Relaxed structures: Sn2As2Te5

Biaxial strain was applied to Sn2As2Te5 in the (0001) plane. Positive strain is tensile. Indices refer to the conventional cell of the ordered crystal (P-3m1). The atoms and the rest of the lattice relaxed, so that the only stress is the imposed one.

Sn2As2Te5 (P-3m1), relaxed in rev-vdW-DF2 (VASP):
{"group": "P-3m1", "cell": {"a": 4.267, "c": 17.03}, "sites": [["As", "2c", 0, 0, 0.3349], ["Sn", "2d", "1/3", "2/3", 0.1156], ["Te", "1a", 0, 0, 0], ["Te", "2d", "1/3", "2/3", 0.4223], ["Te", "2d", "1/3", "2/3", 0.771]]}

Sn2As2Te5 (P-3m1), -0.5% biaxial strain in the (0001) plane, relaxed in r2SCAN+rVV10 (VASP):
{"group": "P-3m1", "cell": {"a": 4.212, "c": 17.354}, "sites": [["As", "2c", 0, 0, 0.3286], ["Sn", "2d", "1/3", "2/3", 0.1134], ["Te", "1a", 0, 0, 0], ["Te", "2d", "1/3", "2/3", 0.4138], ["Te", "2d", "1/3", "2/3", 0.7764]]}

Sn2As2Te5 (P-3m1), -0.5% biaxial strain in the (0001) plane, relaxed in rev-vdW-DF2 (VASP):
{"group": "P-3m1", "cell": {"a": 4.245, "c": 17.126}, "sites": [["As", "2c", 0, 0, 0.3344], ["Sn", "2d", "1/3", "2/3", 0.1154], ["Te", "1a", 0, 0, 0], ["Te", "2d", "1/3", "2/3", 0.4218], ["Te", "2d", "1/3", "2/3", 0.7713]]}

Sn2As2Te5 (P-3m1), -1% biaxial strain in the (0001) plane, relaxed in r2SCAN+rVV10 (VASP):
{"group": "P-3m1", "cell": {"a": 4.191, "c": 17.457}, "sites": [["As", "2c", 0, 0, 0.328], ["Sn", "2d", "1/3", "2/3", 0.1132], ["Te", "1a", 0, 0, 0], ["Te", "2d", "1/3", "2/3", 0.4132], ["Te", "2d", "1/3", "2/3", 0.7768]]}

Sn2As2Te5 (P-3m1), -1% biaxial strain in the (0001) plane, relaxed in rev-vdW-DF2 (VASP):
{"group": "P-3m1", "cell": {"a": 4.224, "c": 17.226}, "sites": [["As", "2c", 0, 0, 0.3339], ["Sn", "2d", "1/3", "2/3", 0.1153], ["Te", "1a", 0, 0, 0], ["Te", "2d", "1/3", "2/3", 0.4213], ["Te", "2d", "1/3", "2/3", 0.7716]]}

Sn2As2Te5 (P-3m1), -1.5% biaxial strain in the (0001) plane, relaxed in r2SCAN+rVV10 (VASP):
{"group": "P-3m1", "cell": {"a": 4.17, "c": 17.561}, "sites": [["As", "2c", 0, 0, 0.3275], ["Sn", "2d", "1/3", "2/3", 0.113], ["Te", "1a", 0, 0, 0], ["Te", "2d", "1/3", "2/3", 0.4126], ["Te", "2d", "1/3", "2/3", 0.7771]]}

Sn2As2Te5 (P-3m1), -1.5% biaxial strain in the (0001) plane, relaxed in rev-vdW-DF2 (VASP):
{"group": "P-3m1", "cell": {"a": 4.203, "c": 17.328}, "sites": [["As", "2c", 0, 0, 0.3333], ["Sn", "2d", "1/3", "2/3", 0.1151], ["Te", "1a", 0, 0, 0], ["Te", "2d", "1/3", "2/3", 0.4207], ["Te", "2d", "1/3", "2/3", 0.7719]]}

Sn2As2Te5 (P-3m1), -1.5% biaxial strain in the (0001) plane, other dimensions held, relaxed in r2SCAN+rVV10 (VASP):
{"group": "P-3m1", "cell": {"a": 4.17, "c": 17.244}, "sites": [["As", "2c", 0, 0, 0.3306], ["Sn", "2d", "1/3", "2/3", 0.1141], ["Te", "1a", 0, 0, 0], ["Te", "2d", "1/3", "2/3", 0.417], ["Te", "2d", "1/3", "2/3", 0.7748]]}

Sn2As2Te5 (P-3m1), -1.5% biaxial strain in the (0001) plane, other dimensions held, relaxed in rev-vdW-DF2 (VASP):
{"group": "P-3m1", "cell": {"a": 4.203, "c": 17.029}, "sites": [["As", "2c", 0, 0, 0.3355], ["Sn", "2d", "1/3", "2/3", 0.1158], ["Te", "1a", 0, 0, 0], ["Te", "2d", "1/3", "2/3", 0.424], ["Te", "2d", "1/3", "2/3", 0.7704]]}
